Relaxed structures from a DFT study of an adlayer of CH2CHCH2 on Co/Si-terminated CoSi(100)

They can include metastable forms and reference structures, such as a clean host or a free molecule. Learned potentials proposed many of the starting structures, and made any amorphous part.

A slab (27 C, 48 Co, 45 H and 48 Si atoms), relaxed in rev-vdW-DF2 with the first 48 atoms held:
168
Lattice="12.4992 0 0 -3.1248 9.3744 0 0 0 27.5" pbc="T T F"
Co 0 2.219 6
Co 6.25 2.219 6
Co 3.125 5.344 6
Co 9.374 5.344 6
Co 0 8.469 6
Co 6.25 8.469 6
Si 0.983 0 6.055
Si 7.232 0 6.055
Si 4.107 3.125 6.055
Si 10.357 3.125 6.055
Si 0.983 6.25 6.055
Si 7.232 6.25 6.055
Si 4.687 0.58 6.874
Si 10.937 0.58 6.874
Co 2.468 1.562 6.929
Co 8.718 1.562 6.929
Si 1.562 3.704 6.874
Si 7.812 3.704 6.874
Co -0.657 4.687 6.929
Co 5.593 4.687 6.929
Si -1.562 6.829 6.874
Si 4.687 6.829 6.874
Co 2.468 7.812 6.929
Co 8.718 7.812 6.929
Co 4.687 2.468 8.21
Co 10.937 2.468 8.21
Co 1.562 5.593 8.21
Co 7.812 5.593 8.21
Co -1.562 8.718 8.21
Co 4.687 8.718 8.21
Si 0.58 1.562 8.264
Si 6.829 1.562 8.264
Si 3.704 4.687 8.264
Si 9.954 4.687 8.264
Si 0.58 7.812 8.264
Si 6.829 7.812 8.264
Co 5.344 0 9.138
Co 11.594 0 9.138
Si 3.125 0.983 9.084
Si 9.374 0.983 9.084
Co 2.219 3.125 9.138
Co 8.469 3.125 9.138
Si 0 4.107 9.084
Si 6.25 4.107 9.084
Co -0.906 6.25 9.138
Co 5.344 6.25 9.138
Si 3.125 7.232 9.084
Si 9.374 7.232 9.084
Co 0.019 2.229 10.407
Co 6.241 2.219 10.423
Co 3.14 5.353 10.41
Co 9.41 5.363 10.415
Co 0.023 8.468 10.414
Co 6.26 8.47 10.422
Si 7.235 0.01 10.488
Si 4.105 3.11 10.515
Si 10.344 3.125 10.502
Si 0.987 6.236 10.485
Si 7.237 6.246 10.47
Si -2.139 9.36 10.476
Si 4.718 0.526 11.315
Si 10.937 0.541 11.33
Co 8.744 1.512 11.332
Si 1.585 3.679 11.307
Co 5.573 4.695 11.32
Si -1.51 6.798 11.307
Si 4.729 6.816 11.326
Co 2.488 7.795 11.303
Co 2.497 1.498 11.366
Si 7.724 3.67 11.366
Co -0.608 4.653 11.357
Co 8.727 7.779 11.373
Co 7.891 5.604 12.497
Co 4.691 2.345 12.628
Co 10.986 2.437 12.556
Co 1.6 5.6 12.601
Co -1.542 8.685 12.555
Co 4.713 8.719 12.583
Si 0.568 1.544 12.705
Si 3.721 4.733 12.735
Si 6.848 1.617 12.84
Si 10.053 4.682 12.791
Si 0.622 7.813 12.809
Si 6.808 7.827 12.804
Co 8.676 3.003 13.314
Co 2.317 3.075 13.354
Si 3.159 7.162 13.438
Co -0.798 6.194 13.489
Co 8.49 9.271 13.497
Si 3.214 0.825 13.623
Si 9.563 7.042 13.553
Co 2.254 9.213 13.585
Si 0.152 4.005 13.658
Co 5.247 6.186 13.709
Si 9.464 0.925 13.764
H 6.888 5.302 14.096
Si 4.961 3.601 14.471
C 6.583 4.468 14.834
C 7.671 3.447 14.937
H 1.201 1.309 14.995
C 9.042 3.756 15.129
C 2.261 1.475 15.193
H 2.35 2.62 15.202
H 9.385 4.782 15.236
C 8.723 6.899 15.249
H 7.963 6.13 15.296
H -0.046 7.895 15.266
C 8.133 8.237 15.34
H 7.317 2.541 15.436
H 3.575 9.23 15.432
H 0.372 6.184 15.533
C -0.457 6.898 15.469
C 8.964 9.346 15.496
C -0.048 3.763 15.573
H 7.086 8.261 15.605
H 5.474 9.043 15.638
C 2.487 9.295 15.595
C 9.028 0.678 15.732
H 9.664 3.051 15.678
C 4.721 6.589 15.708
H -2.486 9.121 15.656
H -0.12 2.679 15.75
H 1.873 4.861 15.764
H 6.452 4.922 15.821
H 3.953 7.361 15.794
H 5.405 0.94 15.943
H -1.013 4.188 15.874
H 4.204 5.642 15.928
H 11.744 0.894 15.966
H 9.454 6.702 16.042
H 10.045 0.572 16.108
H 4.229 2.195 16.317
C 4.445 3.269 16.307
H 2.062 7.257 16.346
C 1.085 4.37 16.355
H 3.482 3.744 16.539
C 2.547 0.992 16.584
C 2.1 8.311 16.636
H 3.448 0.403 16.727
C -1.18 6.98 16.744
H 6.645 6.294 16.83
C 5.706 6.853 16.8
H 7.242 1.204 16.926
C 8.322 1.347 16.852
H -1.443 8.002 17.036
H 6.402 3.055 17.327
C 5.42 3.527 17.407
H -1.375 4.973 17.529
C 1.749 1.152 17.647
H 0.8 1.687 17.604
C 1.206 4.375 17.687
C -1.518 6.043 17.658
C 5.488 7.681 17.834
C 8.941 1.975 17.867
H 10.028 2.104 17.887
H 4.569 8.26 17.933
C 1.846 8.593 17.925
H 2.054 4.859 18.177
H 4.99 0.243 18.311
H 0.471 3.911 18.348
C 5.167 4.249 18.505
H 2.031 0.724 18.612
H -2.006 6.352 18.585
H 1.605 7.8 18.636
H 6.23 7.788 18.628
H 8.382 2.378 18.713
H 4.22 4.771 18.651
H 5.917 4.367 19.288

A slab (27 C, 48 Co, 45 H and 48 Si atoms), relaxed in rev-vdW-DF2 with the first 48 atoms held:
168
Lattice="12.4992 0 0 -3.1248 9.3744 0 0 0 27.5" pbc="T T F"
Co 0 2.219 6
Co 6.25 2.219 6
Co 3.125 5.344 6
Co 9.374 5.344 6
Co 0 8.469 6
Co 6.25 8.469 6
Si 0.983 0 6.055
Si 7.232 0 6.055
Si 4.107 3.125 6.055
Si 10.357 3.125 6.055
Si 0.983 6.25 6.055
Si 7.232 6.25 6.055
Si 4.687 0.58 6.874
Si 10.937 0.58 6.874
Co 2.468 1.562 6.929
Co 8.718 1.562 6.929
Si 1.562 3.704 6.874
Si 7.812 3.704 6.874
Co -0.657 4.687 6.929
Co 5.593 4.687 6.929
Si -1.562 6.829 6.874
Si 4.687 6.829 6.874
Co 2.468 7.812 6.929
Co 8.718 7.812 6.929
Co 4.687 2.468 8.21
Co 10.937 2.468 8.21
Co 1.562 5.593 8.21
Co 7.812 5.593 8.21
Co -1.562 8.718 8.21
Co 4.687 8.718 8.21
Si 0.58 1.562 8.264
Si 6.829 1.562 8.264
Si 3.704 4.687 8.264
Si 9.954 4.687 8.264
Si 0.58 7.812 8.264
Si 6.829 7.812 8.264
Co 5.344 0 9.138
Co 11.594 0 9.138
Si 3.125 0.983 9.084
Si 9.374 0.983 9.084
Co 2.219 3.125 9.138
Co 8.469 3.125 9.138
Si 0 4.107 9.084
Si 6.25 4.107 9.084
Co -0.906 6.25 9.138
Co 5.344 6.25 9.138
Si 3.125 7.232 9.084
Si 9.374 7.232 9.084
Co 0.002 2.223 10.407
Co 6.266 2.225 10.424
Co 3.156 5.342 10.412
Co 9.375 5.371 10.429
Co 0.01 8.467 10.402
Co 6.279 8.485 10.417
Si 7.236 0.008 10.49
Si 4.111 3.106 10.496
Si 10.341 3.118 10.497
Si 0.999 6.244 10.46
Si 7.222 6.246 10.519
Si -2.148 9.365 10.491
Si 4.665 0.542 11.318
Si 10.926 0.583 11.306
Co 2.47 1.524 11.307
Si 1.607 3.68 11.289
Co 5.605 4.641 11.345
Co -0.627 4.66 11.269
Si -1.522 6.801 11.305
Si 4.714 6.771 11.328
Co 2.482 7.76 11.317
Co 8.724 1.561 11.436
Si 7.795 3.683 11.366
Co 8.719 7.786 11.413
Co 1.643 5.612 12.548
Co 4.716 8.662 12.522
Co 4.661 2.426 12.584
Co 10.981 2.497 12.603
Co 7.814 5.575 12.616
Co -1.523 8.673 12.568
Si 9.984 4.74 12.713
Si 0.645 1.514 12.784
Si 6.826 1.571 12.788
Si 3.74 4.628 12.838
Si 0.572 7.796 12.787
Si 6.821 7.755 12.855
Si 0.179 4.012 13.395
Co 2.249 9.28 13.361
Co 8.516 9.36 13.404
Co 2.21 3.02 13.472
Co -0.801 6.024 13.499
Co 8.563 3.162 13.628
Co 5.348 6.071 13.557
Si 9.562 7.149 13.628
Si 3.22 7.152 13.57
Si 9.466 0.846 13.698
Si 6.224 3.912 13.838
Si 3.235 0.862 13.872
H 8.92 5.319 15.048
H 2.445 9.232 15.019
H 10.724 3.801 15.1
H 0.989 0.541 15.213
C -0.089 0.641 15.181
C 10.018 2.983 15.221
C 8.21 4.529 15.237
C 2.829 8.14 15.232
H 7.65 0.682 15.277
H 5.771 1.925 15.251
C 1.405 3.387 15.331
H 5.549 8.648 15.326
H 4.535 3.158 15.366
C 8.541 8.853 15.4
C 8.689 0.371 15.461
H -0.452 1.61 15.503
C 5.621 2.989 15.494
H 0.353 3.741 15.491
C -0.532 6.05 15.53
H -0.674 7.139 15.495
C 9.238 7.559 15.499
H 3.851 8.347 15.548
H 10.451 2.063 15.584
C 8.718 3.288 15.642
H 2.467 5.292 15.557
H 0.534 5.843 15.643
C 5.063 6.037 15.566
H 7.276 4.897 15.656
H 1.391 2.402 15.8
H 4.111 6.498 15.842
H 7.551 8.924 15.83
C 3.238 0.825 15.93
H 4.9 5.007 15.888
H 6.9 7.202 15.871
C 2.297 4.325 16.041
H -2.277 7.704 15.956
H 4.272 0.491 16.078
H 8.682 6.83 16.092
H 3.242 1.896 16.157
H 8.109 2.594 16.213
H 1.01 7.532 16.314
C 6.125 6.663 16.407
C 2.068 7.727 16.434
C -1.272 5.452 16.653
H 10.15 5.616 16.704
C 2.421 0.095 16.937
C 8.915 0.606 16.941
C 5.959 3.204 16.935
H -0.531 8.393 17.013
C 2.857 4.113 17.243
H 10.982 1.092 17.345
H 6.152 4.22 17.289
H 7.979 0.452 17.492
H 5.784 1.177 17.589
C 9.971 0.902 17.707
H 0.338 4.551 17.735
C -0.734 4.743 17.665
H 3.472 4.883 17.709
C 6.209 6.637 17.746
C 2.605 7.609 17.658
C 1.555 0.61 17.825
C 5.988 2.22 17.846
H 2.728 3.188 17.807
H 3.666 7.796 17.846
H 1.296 1.671 17.863
H 7.02 7.149 18.268
H 5.471 6.123 18.368
H -1.367 4.357 18.466
H 1.992 7.298 18.506
H -2.067 9.336 18.549
H 9.836 0.969 18.789
H 6.203 2.433 18.896

A slab (48 Co and 48 Si atoms), relaxed in rev-vdW-DF2 with the first 48 atoms held:
96
Lattice="12.4992 0 0 -3.1248 9.3744 0 0 0 27.5" pbc="T T F"
Co 0 2.219 6
Co 6.25 2.219 6
Co 3.125 5.344 6
Co 9.374 5.344 6
Co 0 8.469 6
Co 6.25 8.469 6
Si 0.983 0 6.055
Si 7.232 0 6.055
Si 4.107 3.125 6.055
Si 10.357 3.125 6.055
Si 0.983 6.25 6.055
Si 7.232 6.25 6.055
Si 4.687 0.58 6.874
Si 10.937 0.58 6.874
Co 2.468 1.562 6.929
Co 8.718 1.562 6.929
Si 1.562 3.704 6.874
Si 7.812 3.704 6.874
Co -0.657 4.687 6.929
Co 5.593 4.687 6.929
Si -1.562 6.829 6.874
Si 4.687 6.829 6.874
Co 2.468 7.812 6.929
Co 8.718 7.812 6.929
Co 4.687 2.468 8.21
Co 10.937 2.468 8.21
Co 1.562 5.593 8.21
Co 7.812 5.593 8.21
Co -1.562 8.718 8.21
Co 4.687 8.718 8.21
Si 0.58 1.562 8.264
Si 6.829 1.562 8.264
Si 3.704 4.687 8.264
Si 9.954 4.687 8.264
Si 0.58 7.812 8.264
Si 6.829 7.812 8.264
Co 5.344 0 9.138
Co 11.594 0 9.138
Si 3.125 0.983 9.084
Si 9.374 0.983 9.084
Co 2.219 3.125 9.138
Co 8.469 3.125 9.138
Si 0 4.107 9.084
Si 6.25 4.107 9.084
Co -0.906 6.25 9.138
Co 5.344 6.25 9.138
Si 3.125 7.232 9.084
Si 9.374 7.232 9.084
Co 0.012 2.216 10.426
Co 6.262 2.216 10.426
Co 3.137 5.341 10.426
Co 9.387 5.341 10.426
Co 0.012 8.466 10.426
Co 6.262 8.466 10.426
Si 4.108 3.123 10.493
Si 10.358 3.123 10.493
Si 0.984 6.248 10.493
Si 7.233 6.248 10.493
Si -2.141 9.373 10.492
Si 4.108 9.373 10.493
Si 4.694 0.57 11.304
Si 10.944 0.57 11.304
Co 2.486 1.537 11.312
Co 8.735 1.536 11.312
Si 1.569 3.695 11.304
Si 7.819 3.695 11.304
Co -0.639 4.661 11.312
Co 5.61 4.661 11.312
Si -1.556 6.82 11.304
Si 4.694 6.82 11.304
Co 2.486 7.786 11.312
Co 8.735 7.786 11.312
Co 4.735 2.49 12.61
Co 10.984 2.49 12.611
Co 1.61 5.615 12.61
Co 7.86 5.615 12.61
Co -1.515 8.74 12.61
Co 4.735 8.739 12.61
Si 0.61 1.544 12.838
Si 6.859 1.543 12.838
Si 3.734 4.669 12.838
Si 9.983 4.668 12.838
Si 0.609 7.793 12.838
Si 6.859 7.794 12.838
Co 2.214 3.073 13.408
Co 8.463 3.072 13.408
Co -0.912 6.197 13.408
Co 5.339 6.198 13.408
Co 2.213 9.322 13.408
Co 8.464 9.323 13.408
Si 3.224 0.948 13.476
Si 9.474 0.947 13.475
Si 0.099 4.072 13.476
Si 6.348 4.072 13.475
Si 3.224 7.197 13.475
Si 9.473 7.197 13.475
